Relaxed structures: Cmcm CrB(010) on Fm-3m MgO(100)

1 cell of CrB(010) on 1 of MgO(100), with [100] along [011]; the film is strained by +2.1% and +1.9% in the plane and −0.7% along its normal. The learned potential PET-MAD placed the film on the substrate, for up to three pairs of terminations. DFT then relaxed up to 6 Å on each side of the interface, with the rest of the substrate held and the rest of the film rigid, and the same atoms of each slab alone.

The interface (6 B, 6 Cr, 9 Mg and 9 O atoms), relaxed in r2SCAN+rVV10:
30
Lattice="2.9591 0 0 0 2.9591 0 0 0 43.2" pbc="T T F"
O 1.477 1.479 7.348
Mg 2.956 0 7.364
Mg 1.477 1.479 9.452
O 2.956 2.958 9.471
Mg 2.957 2.959 11.547
O 1.478 1.479 11.564
O 0 0 13.647
Mg 1.48 1.48 13.647
Mg 0 0 15.739
O 1.48 1.48 15.739
O 0 0 17.832
Mg 1.48 1.48 17.832
O 1.481 1.479 19.931
Mg 0.002 2.959 19.93
Mg 1.483 1.479 22.023
O 0.003 2.958 22.034
O 1.484 1.478 24.105
Mg 0.004 2.958 24.155
Cr 1.485 1.478 26.198
B 0.005 2.958 26.656
B 0.005 1.478 27.695
Cr 1.485 2.958 28.343
Cr 0.006 1.478 29.948
B 1.485 2.958 30.565
B 1.485 1.478 31.578
Cr 0.007 2.959 32.186
Cr 1.486 1.478 33.793
B 0.005 2.958 34.416
B 0.007 1.478 35.498
Cr 1.486 2.958 35.912

The strained slab of Cmcm CrB(010) alone (6 B and 6 Cr atoms), relaxed in r2SCAN+rVV10:
12
Lattice="2.9591 0 0 0 2.9591 0 0 0 23.04" pbc="T T F"
Cr 1.485 1.476 6.692
B 0.006 2.956 7.067
B 0.006 1.477 8.149
Cr 1.485 2.956 8.796
Cr 0.005 1.476 10.4
B 1.485 2.956 11.015
B 1.485 1.476 12.027
Cr 0.007 2.957 12.636
Cr 1.486 1.476 14.242
B 0.005 2.956 14.865
B 0.006 1.477 15.948
Cr 1.486 2.956 16.362
